Relaxed point defects in MgIn2P4S12 (P2)

Each is one defect in a periodic cell, named by the atoms that it adds and removes. Nearby atoms may have rearranged, and its site needn't be the most stable one. Unless it was free, the lattice is the bulk crystal's, which may come from another functional.

P in place of one Mg atom (In6Mg2P13S36, charge -2, atomic moments summing to 0.5 μB), loosely relaxed in r2SCAN+rVV10:
57
Lattice="8.0347 0 -6.5679 0 10.5349 0 10.1914 0 6.5662" pbc="T T T"
P 7.962 10.52 -5.48
S 8.981 1.634 -4.919
S 8.959 8.869 -4.853
S 9.264 5.086 -4.778
S 2.421 6.936 -1.783
S 13.846 3.563 -1.688
S 7.982 0.031 -1.635
S 13.99 0.072 -1.616
S 5.055 1.624 -1.644
S 10.967 1.602 -1.562
S 2.376 3.423 -1.629
S 8.149 3.595 -1.641
S 5.171 5.252 -1.566
S 10.988 5.315 -1.606
S 13.922 7.063 -1.637
S 11.096 8.826 -1.562
P 14.981 5.231 -1.453
S 8.073 7.021 -1.544
S 5.052 8.829 -1.529
P 6.07 0.007 -1.063
P 3.194 5.115 -1.089
P 9.053 5.284 -1.067
P 12.08 0.03 -1.049
In 15.186 8.816 -0.089
In 6.13 3.323 0.021
In 0.042 3.405 0.025
Mg 12.103 7.001 0.046
In 12.11 3.336 0.092
Mg 6.055 7.021 0.069
In 2.939 8.978 0.137
In 9.09 8.987 0.06
P 15.15 5.254 0.78
P 3.11 5.191 1.139
P 9.123 5.265 1.137
P 6.044 0.02 1.163
P 12.106 10.519 1.172
S 16.068 3.592 1.445
S 16.172 6.911 1.362
S 13.227 5.26 1.575
S 4.007 6.987 1.623
S 16.222 10.523 1.617
S 4.129 0.063 1.748
S 7.115 1.613 1.727
S 4.167 3.594 1.715
S 10.039 3.586 1.699
S 7.166 5.272 1.684
S 10.073 6.998 1.659
S 7.016 8.812 1.669
S 13.099 8.797 1.65
S 10.181 0.022 1.752
S 13.104 1.602 1.78
S 8.985 9.043 4.676
S 9.266 1.747 4.85
S 9.859 5.205 4.826
S 12.071 10.428 4.882
P 10.113 0.019 5.4
P 10.63 6.744 5.813

P in place of one In atom (In5Mg3P13S36, charge +2), loosely relaxed in r2SCAN+rVV10:
57
Lattice="8.0347 0 -6.5679 0 10.5349 0 10.1914 0 6.5662" pbc="T T T"
P 8.103 0.041 -5.476
S 9.248 8.818 -5.12
S 9.092 5.289 -4.953
S 9.085 1.677 -4.907
S 5.989 3.575 -4.89
S 6.218 10.431 -4.852
S 14.112 0.018 -1.677
S 11.158 1.618 -1.721
S 5.023 1.675 -1.672
S 8.125 3.571 -1.681
S 14.224 3.554 -1.672
S 7.886 10.424 -1.735
S 5.019 5.289 -1.619
S 11.046 5.257 -1.627
S 8.134 6.991 -1.6
S 14.212 6.97 -1.639
S 11.184 8.809 -1.632
S 2.176 7.198 -1.474
S 4.861 8.814 -1.459
S 2.151 10.335 -1.46
P 6.004 0.038 -1.104
P 12.178 0.006 -1.119
P 9.076 5.231 -1.093
P 15.15 5.224 -1.117
P 3.06 5.316 -1.099
In 12.15 3.319 -0.003
In 6.122 3.359 -0.002
In 18.178 3.359 -0.009
Mg 6.124 6.979 0.024
Mg 12.15 6.992 -0.002
P 3.039 8.869 -0.004
In 9.142 8.92 0.01
In 15.158 8.917 -0.024
P 12.127 0.006 1.109
P 9.151 5.226 1.11
P 15.227 5.233 1.086
P 3.014 5.319 1.091
P 5.974 10.467 1.095
S 3.894 7.205 1.463
S 3.925 10.338 1.45
S 7.163 5.225 1.641
S 13.258 5.259 1.619
S 10.087 6.973 1.629
S 16.167 6.995 1.59
S 7.011 8.804 1.642
S 13.121 8.811 1.625
S 10.192 0.019 1.665
S 13.149 1.619 1.711
S 10.075 3.556 1.666
S 4.102 3.821 1.784
S 6.734 1.608 1.853
S 9.539 1.607 4.7
S 12.171 3.81 4.779
S 9.104 5.221 4.918
S 9.258 8.8 4.918
P 10.294 10.464 5.46
Mg 10.144 6.976 6.537

P in place of one In atom (In5Mg3P13S36, charge -2), loosely relaxed in r2SCAN+rVV10:
57
Lattice="8.0347 0 -6.5679 0 10.5349 0 10.1914 0 6.5662" pbc="T T T"
Mg 7.994 6.796 -6.525
P 7.829 2.957 -6.247
P 8.067 10.378 -5.497
S 9.227 1.426 -5.057
S 6.299 2.964 -5.092
S 9.03 8.66 -4.945
S 6.164 10.415 -4.897
S 9.22 5.29 -4.845
S 8.016 0.108 -1.698
S 5.038 1.657 -1.713
S 11.164 1.736 -1.65
S 8.115 3.651 -1.699
S 14.108 0.089 -1.649
S 11.01 5.335 -1.644
S 5.055 5.363 -1.597
S 2.053 6.944 -1.593
S 14.134 6.987 -1.562
S 8.111 7.06 -1.627
S 5.141 8.843 -1.642
S 11.174 8.921 -1.646
S 14.125 3.643 -1.521
P 6.087 0.057 -1.139
P 12.182 0.11 -1.1
P 3.035 5.189 -1.147
P 9.055 5.311 -1.118
P 15.112 5.27 -0.854
Mg 12.087 7.117 -0.052
In 15.203 8.87 -0.072
In 6.022 3.414 -0.048
Mg 6.092 7.053 0.001
In 3.033 8.851 -0.01
In 9.105 9.03 -0.036
In 12.142 3.491 0.116
P 6.047 0.057 1.088
P 12.125 0.082 1.123
P 3.075 5.261 1.076
P 9.092 5.321 1.09
P 15.059 5.29 1.402
S 4.128 0.033 1.633
S 10.184 0.105 1.649
S 7.058 1.691 1.649
S 7.132 5.317 1.624
S 12.958 5.513 1.591
S 4.095 7.003 1.583
S 10.009 7.081 1.592
S 16.085 7.102 1.606
S 7.06 8.878 1.601
S 13.086 8.89 1.614
S 13.12 1.7 1.747
S 4.068 3.625 1.686
S 10.007 3.656 1.686
S 12.425 3.58 4.738
S 9.256 1.536 4.925
S 9.252 8.686 4.884
S 12.152 10.439 4.854
S 8.969 5.224 5.038
P 10.226 10.406 5.422

P in place of one In atom (In5Mg3P13S36, charge +1, atomic moments summing to 0.7 μB), loosely relaxed in r2SCAN+rVV10:
57
Lattice="8.0347 0 -6.5679 0 10.5349 0 10.1914 0 6.5662" pbc="T T T"
In 8.032 3.372 -6.566
P 8.067 0.033 -5.44
S 9.182 8.847 -5.045
S 9.051 1.672 -4.871
S 5.988 3.58 -4.894
S 9.118 5.272 -4.94
S 6.153 10.489 -4.873
S 14.103 0.015 -1.679
S 11.159 1.625 -1.713
S 5.061 1.671 -1.708
S 8.123 3.574 -1.677
S 14.221 3.566 -1.675
S 7.956 10.484 -1.709
S 4.99 5.268 -1.632
S 11.039 5.259 -1.632
S 8.112 6.987 -1.599
S 14.217 6.974 -1.629
S 2.11 7.058 -1.588
S 11.189 8.801 -1.628
S 4.929 8.844 -1.53
S 2.103 10.44 -1.485
P 6.043 0.031 -1.14
P 12.172 0.004 -1.119
P 9.066 5.235 -1.096
P 15.162 5.229 -1.112
P 3.019 5.277 -1.103
In 12.149 3.337 -0.005
In 6.077 3.372 -0.01
Mg 0.029 6.983 -0.019
Mg 6.047 6.982 0.013
Mg 12.151 6.986 -0.002
In 9.127 8.92 0.002
In 15.177 8.92 -0.017
P 3.038 8.982 -0.004
P 12.13 0.006 1.108
P 9.137 5.231 1.106
P 15.234 5.239 1.089
P 3.054 5.281 1.098
P 5.999 10.501 1.064
S 3.974 10.444 1.472
S 7.158 5.242 1.64
S 13.261 5.261 1.626
S 10.083 6.976 1.619
S 16.188 6.992 1.588
S 3.963 7.065 1.579
S 6.998 8.806 1.61
S 13.116 8.807 1.618
S 10.198 0.018 1.665
S 13.144 1.628 1.7
S 10.079 3.569 1.669
S 4.041 3.665 1.713
S 6.867 1.613 1.769
S 9.405 1.612 4.783
S 12.229 3.656 4.85
S 9.107 5.239 4.922
S 9.273 8.804 4.946
P 10.27 10.5 5.491

P in place of one In atom (In5Mg3P13S36, charge -1, atomic moments summing to 0.6 μB), loosely relaxed in r2SCAN+rVV10:
57
Lattice="8.0347 0 -6.5679 0 10.5349 0 10.1914 0 6.5662" pbc="T T T"
P 7.754 3.022 -6.32
P 8.001 10.435 -5.454
S 9.016 1.619 -5.051
S 9.199 5.327 -4.859
S 9.028 8.765 -4.904
S 6.097 10.47 -4.871
S 2.174 3.603 -1.776
S 8.025 0.094 -1.686
S 5.05 1.653 -1.713
S 11.149 1.668 -1.666
S 8.128 3.626 -1.685
S 14.104 0.072 -1.648
S 14.143 3.63 -1.635
S 5.04 5.341 -1.614
S 11.038 5.302 -1.619
S 2.066 6.983 -1.605
S 8.129 7.032 -1.61
S 14.148 6.985 -1.566
S 5.139 8.838 -1.647
S 11.187 8.857 -1.617
P 6.094 0.047 -1.134
P 12.177 0.051 -1.092
P 3.026 5.208 -1.135
P 9.069 5.281 -1.102
P 15.143 5.253 -1.015
In 6.024 3.402 -0.034
In 12.141 3.405 0.043
Mg 0.015 6.839 -0.006
Mg 6.091 7.036 0.001
Mg 12.119 7.039 0.018
In 3.053 8.873 -0.011
In 15.181 8.893 -0.047
In 9.102 8.995 -0.014
P 12.122 0.037 1.135
P 6.037 0.052 1.093
P 3.07 5.273 1.083
P 9.123 5.283 1.105
P 15.179 5.266 1.205
S 16.281 3.155 1.442
S 4.112 0.04 1.643
S 7.158 5.301 1.63
S 13.141 5.331 1.626
S 4.082 7.011 1.589
S 10.058 7.035 1.611
S 16.171 7.039 1.581
S 13.107 8.844 1.639
S 7.04 8.866 1.617
S 10.19 0.058 1.684
S 7.05 1.68 1.666
S 13.117 1.663 1.734
S 4.052 3.634 1.69
S 10.061 3.626 1.69
S 9.236 8.77 4.904
S 12.141 10.524 4.896
S 9.226 1.635 5.046
S 9.024 5.227 4.958
P 10.23 10.465 5.474

P in place of one S atom (In6Mg3P13S35, charge +1), relaxed in r2SCAN+rVV10:
57
Lattice="8.0347 0 -6.5679 0 10.5349 0 10.1914 0 6.5662" pbc="T T T"
In 7.846 3.316 -6.371
P 7.985 10.519 -5.453
S 9.069 5.395 -4.952
S 9.011 8.789 -4.99
S 6.067 10.529 -4.898
S 8.995 1.599 -4.817
S 5.868 3.609 -4.761
S 5.137 1.571 -1.812
S 14.089 0.027 -1.709
S 11.136 1.62 -1.714
S 8.129 3.577 -1.727
S 14.207 3.555 -1.674
S 5.011 5.442 -1.705
S 8.032 10.481 -1.717
S 11.054 5.227 -1.647
S 8.146 6.98 -1.623
S 14.231 6.954 -1.636
S 5.094 8.765 -1.599
S 11.186 8.797 -1.638
P 12.167 0.001 -1.135
P 9.075 5.229 -1.123
P 15.142 5.207 -1.082
P 3.107 5.44 -1.076
P 6.118 10.505 -1.143
S 2.501 3.372 -0.925
In 6.112 3.312 -0.078
In 12.119 3.312 -0.01
Mg 6.121 7.029 0.03
Mg 12.139 6.994 -0.029
In 9.128 8.935 0.009
In 3.055 9.026 0.004
In 15.154 8.952 -0.036
P 3.639 3.291 0.95
P 6.079 0.012 1.09
P 12.118 0.004 1.095
P 9.132 5.218 1.084
P 15.165 5.267 1.125
P 3.005 5.403 1.084
S 7.108 1.631 1.646
S 7.145 5.244 1.594
S 13.186 5.27 1.62
S 10.075 6.963 1.599
S 16.13 7.004 1.604
S 7.047 8.819 1.641
S 13.102 8.804 1.6
S 4.151 0.049 1.678
S 10.198 0.035 1.667
S 13.148 1.626 1.669
S 10.076 3.571 1.688
S 4.066 6.976 1.749
S 12.141 6.902 4.777
S 12.144 0.031 4.872
S 9.247 1.69 4.899
S 9.217 8.845 4.913
S 9.112 5.201 5.011
P 10.22 0.026 5.453
Mg 10.133 7.032 6.526

P in place of one S atom (In6Mg3P13S35, charge +3), loosely relaxed in r2SCAN+rVV10:
57
Lattice="8.0347 0 -6.5679 0 10.5349 0 10.1914 0 6.5662" pbc="T T T"
Mg 8.016 7.052 -6.539
P 8.028 0.026 -5.435
S 9.144 1.736 -5.013
S 9.041 5.326 -4.939
S 8.99 8.843 -4.897
S 6.144 0.173 -4.848
S 8.343 3.627 -1.856
S 7.961 0.076 -1.663
S 14.135 0.084 -1.654
S 5.074 1.632 -1.705
S 11.195 1.697 -1.723
S 14.227 3.678 -1.699
S 11.142 5.361 -1.652
S 2.017 3.467 -1.556
S 8.146 7.033 -1.623
S 14.244 7.104 -1.629
S 5.054 8.753 -1.597
S 11.182 8.888 -1.621
S 2.087 0.207 -1.455
S 5.025 5.103 -1.49
S 2.12 6.801 -1.533
P 9.176 5.328 -1.15
P 12.192 0.075 -1.107
P 15.126 5.344 -1.096
P 6.058 10.469 -1.093
P 3.097 5.136 -0.836
P 2.855 1.801 -0.157
In 6.546 3.268 -0.184
In 12.187 3.388 -0.016
Mg 6.139 6.943 0.029
Mg 12.153 7.107 -0.002
In 9.143 8.985 0.028
In 15.153 9.004 0.037
In 17.918 3.549 0.121
In 3.138 8.595 0.214
P 12.127 0.087 1.123
P 9.197 5.251 1.064
P 15.147 5.369 1.12
P 6.01 10.523 1.129
P 3.057 4.993 1.359
S 10.125 3.595 1.644
S 7.199 5.188 1.558
S 13.185 5.373 1.632
S 10.07 7.014 1.627
S 16.158 7.085 1.632
S 10.198 0.101 1.691
S 6.909 1.678 1.742
S 13.171 1.698 1.699
S 4.083 6.786 1.739
S 7.011 8.828 1.661
S 13.108 8.894 1.666
S 4.056 10.478 1.698
S 16.01 3.672 1.769
S 9.189 1.75 4.901
S 9.399 8.921 4.887
S 9.09 5.364 4.964
P 10.165 0.142 5.502

P in place of one S atom (In6Mg3P13S35, charge +5), loosely relaxed in r2SCAN+rVV10:
57
Lattice="8.0347 0 -6.5679 0 10.5349 0 10.1914 0 6.5662" pbc="T T T"
P 7.692 10.522 -5.18
S 9.101 5.244 -5.07
S 8.557 1.647 -4.223
P 9.427 0.156 -2.971
S 11.047 1.342 -2.137
S 5.143 1.64 -1.814
S 5.415 8.801 -1.842
S 14.03 10.491 -1.835
S 14.162 3.5 -1.653
S 8.062 3.659 -1.745
S 5.023 5.282 -1.705
S 14.121 6.925 -1.726
S 11.092 5.125 -1.638
S 11.091 8.605 -1.643
S 8.206 7.002 -1.539
S 1.967 0.228 -1.32
P 12.136 10.305 -1.263
P 15.092 5.209 -1.184
P 3.05 5.251 -1.214
P 6.115 0.055 -1.145
S 8.234 0.331 -1.131
P 9.121 5.211 -1.091
In 3.304 8.782 -0.341
In 15.093 8.815 -0.152
In 6.047 3.347 -0.01
Mg 6.13 6.912 0.024
Mg 12.162 6.892 -0.027
In 12.229 3.527 0.178
In 9.174 8.701 0.287
P 3.062 5.236 0.996
P 15.303 5.261 1.016
P 12.098 10.487 0.998
P 9.159 5.124 1.113
P 6.023 10.502 1.094
S 4.047 10.471 1.448
S 13.222 1.55 1.503
S 3.942 7.021 1.515
S 16.258 7.022 1.477
S 13.069 8.769 1.541
S 10.076 3.407 1.621
S 3.991 3.591 1.619
S 16.293 3.61 1.559
S 7.192 5.169 1.65
S 10.236 0.036 1.707
S 15.934 0.038 1.695
S 6.982 1.599 1.721
S 13.368 5.32 1.687
S 10.205 6.795 1.713
S 6.971 8.759 1.652
S 12.284 3.606 4.73
S 9 5.281 4.706
S 12.249 7.008 4.832
S 9.303 8.855 5.009
S 9.109 1.593 5.104
P 10.227 0.023 5.631
In 10.201 3.597 6.262
Mg 10.169 6.86 6.35

P in place of one S atom (In6Mg3P13S35, charge -1), loosely relaxed in r2SCAN+rVV10:
57
Lattice="8.0347 0 -6.5679 0 10.5349 0 10.1914 0 6.5662" pbc="T T T"
In 8.213 3.385 -6.42
P 8.028 10.493 -5.383
P 9.052 5.249 -4.887
S 8.968 8.721 -4.932
S 6.089 10.521 -4.854
S 9.056 1.54 -4.749
S 8.023 0.009 -1.67
S 14.105 0.028 -1.662
S 5.084 1.611 -1.714
S 11.157 1.633 -1.682
S 8.125 3.57 -1.663
S 14.164 3.612 -1.72
S 5.014 5.265 -1.653
S 2.087 6.985 -1.657
S 1.968 0.023 -1.605
S 11.048 5.249 -1.634
S 8.133 6.983 -1.611
S 14.192 7.004 -1.616
S 5.107 8.798 -1.626
S 11.18 8.82 -1.627
P 12.18 0.01 -1.108
P 3.028 5.231 -1.136
P 9.074 5.234 -1.11
P 15.147 5.247 -1.126
P 6.093 10.524 -1.118
In 6.043 3.341 -0.014
In 12.165 3.346 0.006
Mg 6.069 6.981 -0.019
Mg 12.146 7.002 -0.027
In 3.026 8.87 0.041
In 9.108 8.943 0.012
In 15.204 8.925 0.009
P 12.122 0.004 1.118
P 3.013 5.211 1.079
P 9.144 5.239 1.093
P 15.196 5.213 1.078
P 6.045 10.533 1.108
S 4.046 3.563 1.624
S 7.177 5.267 1.621
S 13.209 5.277 1.589
S 4.051 6.948 1.567
S 10.104 6.984 1.595
S 16.141 6.96 1.59
S 7.033 8.797 1.618
S 13.099 8.804 1.622
S 4.125 0.022 1.673
S 10.198 0.038 1.684
S 7.083 1.614 1.671
S 13.156 1.619 1.692
S 16.066 3.54 1.657
S 10.089 3.585 1.676
S 12.28 3.601 4.793
S 9.059 5.26 4.891
S 9.258 1.699 5.017
S 9.238 8.85 4.954
P 10.237 0.027 5.528
Mg 10.203 6.937 6.534

P in place of one S atom (In6Mg3P13S35, charge -3), loosely relaxed in r2SCAN+rVV10:
57
Lattice="8.0347 0 -6.5679 0 10.5349 0 10.1914 0 6.5662" pbc="T T T"
P 8.011 0.05 -5.45
S 9.118 5.342 -4.974
S 6.078 0.083 -4.914
S 9.073 1.668 -4.917
S 6.039 3.629 -4.906
S 9.02 8.872 -4.922
S 11.018 1.26 -1.978
S 14.442 3.604 -1.822
S 8.035 0.032 -1.722
S 5.111 1.669 -1.711
S 4.939 5.32 -1.671
S 10.867 5.281 -1.713
S 5.084 8.86 -1.669
S 14.085 10.487 -1.685
S 7.958 3.621 -1.561
S 8.01 7.005 -1.589
S 14.235 6.959 -1.616
S 2.043 7.054 -1.617
S 11.241 8.583 -1.602
P 6.11 0.04 -1.156
P 12.131 10.403 -1.174
P 15.243 5.233 -1.15
P 2.993 5.302 -1.102
P 8.977 5.26 -1.042
In 9.145 8.903 -0.064
In 12.083 3.122 0.001
In 0.046 3.43 -0.014
Mg 12.134 6.775 -0.039
Mg 6 7.047 -0.039
Mg 0.046 7.077 0.015
In 15.149 8.908 0.036
In 3.056 8.985 0.007
In 5.911 3.405 0.183
P 6.105 0.028 1.066
P 3.085 5.209 1.114
P 15.259 5.276 1.069
P 12.179 10.414 1.11
P 9.021 5.273 1.179
S 3.986 7.066 1.548
S 13.042 8.584 1.542
S 10.228 0.002 1.614
S 4.182 0.084 1.636
S 7.19 1.596 1.64
S 7.038 5.453 1.643
S 10.086 6.985 1.589
S 16.258 7.024 1.582
S 7.043 8.815 1.567
S 13.353 5.297 1.674
P 3.934 3.493 1.781
S 13.323 1.254 1.903
S 9.814 3.653 1.894
S 12.237 3.655 4.831
S 12.138 0.056 4.903
S 9.201 1.667 4.887
S 9.21 5.393 4.982
S 9.231 8.855 4.957
P 10.217 0.044 5.467

P in place of one S atom (In6Mg3P13S35, charge +2, atomic moments summing to 0.6 μB), loosely relaxed in r2SCAN+rVV10:
57
Lattice="8.0347 0 -6.5679 0 10.5349 0 10.1914 0 6.5662" pbc="T T T"
Mg 8.025 7.065 -6.531
In 7.758 3.468 -6.282
P 7.98 0.044 -5.338
S 9.074 5.329 -4.958
S 9.002 8.844 -4.913
S 6.05 0.037 -4.848
S 8.901 1.697 -4.663
S 5.293 1.612 -1.863
S 8.365 3.629 -1.872
S 14.132 0.075 -1.652
S 11.187 1.67 -1.696
S 14.227 3.652 -1.665
S 8.08 10.499 -1.653
S 11.164 5.352 -1.629
S 2.117 6.904 -1.576
S 8.176 7.019 -1.622
S 14.243 7.065 -1.608
S 5.086 8.772 -1.625
S 11.21 8.857 -1.599
S 2.05 0.306 -1.506
S 5.024 5.124 -1.545
P 9.192 5.317 -1.151
P 12.2 0.052 -1.089
P 15.139 5.312 -1.055
P 6.153 10.466 -1.145
P 3.08 5.213 -0.935
P 2.724 2.022 -0.393
In 6.527 3.228 -0.242
In 12.181 3.366 0
Mg 6.122 6.957 -0.007
Mg 12.158 7.09 0.022
In 15.161 8.97 0.015
In 9.162 8.946 0.076
In 3.144 8.736 0.171
P 12.132 0.059 1.141
P 9.175 5.225 1.061
P 6.038 10.533 1.087
P 15.134 5.343 1.158
P 3.085 5.021 1.268
S 7.171 5.17 1.518
S 10.095 3.564 1.64
S 13.162 5.36 1.645
S 7.011 8.818 1.645
S 4.104 0.033 1.657
S 10.21 0.075 1.728
S 6.993 1.664 1.692
S 13.167 1.678 1.716
S 4.068 6.834 1.657
S 10.063 6.972 1.653
S 16.144 7.052 1.656
S 13.106 8.864 1.676
S 15.965 3.65 1.833
S 12.125 3.611 4.863
S 9.391 8.947 4.93
S 9.177 1.79 4.991
S 9.097 5.315 5.042
P 10.158 0.173 5.58

P in place of one S atom (In6Mg3P13S35, charge +4, atomic moments summing to 0.6 μB), loosely relaxed in r2SCAN+rVV10:
57
Lattice="8.0347 0 -6.5679 0 10.5349 0 10.1914 0 6.5662" pbc="T T T"
P 7.799 10.365 -5.214
S 9.085 5.249 -5.076
S 8.677 1.54 -4.338
P 9.503 0.139 -2.972
S 11.057 1.368 -2.079
S 5.14 1.64 -1.809
S 5.393 8.804 -1.836
S 14.039 10.51 -1.82
S 8.059 3.655 -1.75
S 5.01 5.283 -1.702
S 14.125 6.941 -1.698
S 14.139 3.519 -1.649
S 11.081 5.135 -1.618
S 11.128 8.611 -1.623
S 8.193 7.007 -1.539
S 1.964 0.203 -1.373
S 8.228 0.324 -1.156
P 15.079 5.214 -1.17
P 3.035 5.253 -1.217
P 12.154 10.321 -1.232
P 6.115 0.052 -1.148
P 9.103 5.213 -1.089
In 3.277 8.814 -0.343
In 15.116 8.851 -0.134
In 6.051 3.346 -0.009
Mg 6.112 6.925 0.019
Mg 12.17 6.903 0.001
In 12.204 3.518 0.194
In 9.174 8.713 0.269
P 3.044 5.239 0.99
P 15.297 5.256 1.03
P 12.096 10.499 1.015
P 9.14 5.133 1.116
P 6.024 10.507 1.097
S 13.204 1.567 1.507
S 3.924 7.028 1.503
S 16.252 7.015 1.492
S 4.056 10.47 1.472
S 16.01 0.055 1.625
S 10.045 3.421 1.63
S 3.974 3.594 1.609
S 16.276 3.603 1.577
S 7.168 5.188 1.645
S 6.973 8.762 1.646
S 13.081 8.784 1.554
S 10.224 0.026 1.695
S 6.98 1.606 1.725
S 13.357 5.317 1.697
S 10.186 6.806 1.712
S 12.264 3.611 4.736
S 8.988 5.276 4.719
S 12.24 7.009 4.834
S 9.154 1.596 5.041
S 9.295 8.852 4.994
P 10.224 0.021 5.666
In 10.161 3.571 6.276
Mg 10.148 6.872 6.349

P in place of one S atom (In6Mg3P13S35, charge -2, atomic moments summing to 0.7 μB), loosely relaxed in r2SCAN+rVV10:
57
Lattice="8.0347 0 -6.5679 0 10.5349 0 10.1914 0 6.5662" pbc="T T T"
P 8.007 0.036 -5.451
S 9.11 5.328 -4.983
S 6.076 0.069 -4.908
S 9.071 1.644 -4.894
S 6.005 3.607 -4.896
S 9.002 8.848 -4.938
S 11.107 1.457 -1.789
S 8.038 0.009 -1.717
S 5.115 1.641 -1.732
S 14.315 3.588 -1.748
S 4.942 5.304 -1.669
S 10.926 5.251 -1.677
S 5.103 8.832 -1.66
S 14.088 10.493 -1.694
S 7.988 3.6 -1.582
S 2.036 7.039 -1.627
S 8.05 6.985 -1.597
S 14.218 6.964 -1.609
S 11.202 8.678 -1.636
P 6.112 0.019 -1.149
P 8.998 5.236 -1.06
P 15.197 5.225 -1.127
P 2.99 5.292 -1.105
P 12.154 10.443 -1.146
In 12.11 3.238 -0.008
In 0.054 3.401 0.008
Mg 12.137 6.873 -0.035
Mg 0.029 7.047 -0.013
Mg 6.021 7.008 -0.019
In 9.113 8.903 -0.04
In 15.178 8.917 0.02
In 3.056 8.963 0
In 5.894 3.368 0.16
P 6.095 0.015 1.078
P 3.086 5.199 1.111
P 9.075 5.253 1.148
P 15.242 5.258 1.083
P 12.149 10.451 1.096
S 4.169 0.077 1.642
S 7.182 1.583 1.647
S 3.994 7.049 1.55
S 10.103 6.981 1.586
S 16.226 7.007 1.584
S 13.084 8.681 1.591
S 7.035 8.798 1.59
S 10.216 10.532 1.634
S 13.213 1.459 1.73
S 13.305 5.285 1.651
S 7.107 5.373 1.669
P 3.936 3.481 1.776
S 9.964 3.618 1.785
S 12.22 3.65 4.834
S 12.142 0.055 4.897
S 9.201 1.663 4.889
S 9.23 8.846 4.939
S 9.15 5.327 4.951
P 10.218 0.038 5.46

S in place of one Mg atom (In6Mg2P12S37, charge +2), relaxed in r2SCAN+rVV10:
57
Lattice="8.0347 0 -6.5679 0 10.5349 0 10.1914 0 6.5662" pbc="T T T"
S 8.023 7.01 -6.556
P 7.964 10.503 -5.465
S 9.071 5.297 -4.966
S 8.969 8.708 -4.997
S 6.061 0.016 -4.896
S 9.064 1.527 -4.872
S 6.016 3.563 -4.899
S 8.022 0.034 -1.694
S 14.092 0.069 -1.703
S 5.063 1.639 -1.688
S 11.147 1.642 -1.717
S 8.124 3.605 -1.715
S 14.273 3.603 -1.709
S 4.914 5.293 -1.649
S 11.067 5.257 -1.621
S 1.971 6.997 -1.571
S 8.139 6.99 -1.618
S 14.21 7.004 -1.62
S 5.127 8.804 -1.636
S 11.183 8.816 -1.643
P 6.105 0.02 -1.117
P 12.16 0.015 -1.131
P 2.963 5.219 -1.084
P 9.079 5.245 -1.103
P 15.153 5.271 -1.116
In 6.105 3.325 -0.006
In 12.106 3.325 -0.008
Mg 6.101 7.008 0.002
Mg 12.124 7.01 -0.001
In 3.123 8.988 -0.002
In 9.111 8.958 -0.005
In 15.099 9 -0.027
P 6.056 0.013 1.116
P 12.12 0.025 1.104
P 9.144 5.247 1.101
P 15.267 5.213 1.077
P 3.07 5.275 1.11
S 7.157 5.256 1.617
S 4.009 7.008 1.616
S 10.084 6.994 1.613
S 16.266 7 1.559
S 7.042 8.821 1.637
S 13.108 8.814 1.623
S 10.203 0.038 1.679
S 4.123 0.06 1.683
S 7.063 1.644 1.702
S 13.165 1.645 1.666
S 3.944 3.608 1.709
S 10.103 3.61 1.716
S 13.324 5.301 1.653
S 12.159 0.019 4.884
S 9.162 1.528 4.852
S 12.215 3.566 4.891
S 9.148 5.299 4.96
S 9.253 8.707 4.985
P 10.256 10.502 5.449
In 10.193 3.259 6.557

S in place of one Mg atom (In6Mg2P12S37, charge -2), loosely relaxed in r2SCAN+rVV10:
57
Lattice="8.0347 0 -6.5679 0 10.5349 0 10.1914 0 6.5662" pbc="T T T"
In 8.037 3.568 -6.474
P 8.051 0.052 -5.543
S 9.016 1.731 -4.962
S 9.152 5.38 -4.905
S 9.078 9.009 -4.798
S 5.83 6.806 -4.652
S 8.06 0.021 -1.682
S 11.251 1.501 -1.724
S 5.155 1.632 -1.698
S 8.11 3.562 -1.664
S 2.047 3.698 -1.675
S 2.205 7.046 -1.697
S 2.188 0.178 -1.583
S 14.097 3.451 -1.595
S 11.03 5.206 -1.606
S 8.133 6.964 -1.604
S 11.244 8.707 -1.575
S 5.131 8.816 -1.61
S 14.214 10.354 -1.612
S 5.047 5.218 -1.545
S 14.104 6.829 -1.536
P 9.064 5.208 -1.1
P 3.035 5.319 -1.099
P 12.283 10.43 -1.104
P 6.136 10.522 -1.109
P 15.101 5.105 -1.044
In 12.122 3.259 0.027
Mg 6.06 7.006 -0.007
In 2.916 8.859 0.038
In 9.133 8.914 -0.038
In 6.035 3.328 0.053
Mg 12.156 6.891 0.064
In 15.241 8.724 0.214
P 9.118 5.215 1.102
P 3.043 5.271 1.113
P 6.071 10.525 1.115
P 12.16 10.489 1.112
P 15.169 5.157 1.19
S 10.205 0.116 1.526
S 16.302 0.124 1.561
S 13.154 5.126 1.649
S 7.154 5.261 1.638
S 10.084 6.943 1.626
S 4.049 6.991 1.63
S 7.076 8.786 1.598
S 7.101 1.608 1.706
S 13.175 1.563 1.709
S 10.033 3.535 1.663
S 16.107 3.477 1.706
S 3.998 3.594 1.683
S 13.061 8.746 1.712
S 4.168 10.516 1.688
S 9.412 9.271 4.246
S 9.449 1.898 4.794
S 8.938 5.006 4.839
P 10.402 0.227 5.303
S 9.304 7.958 5.783
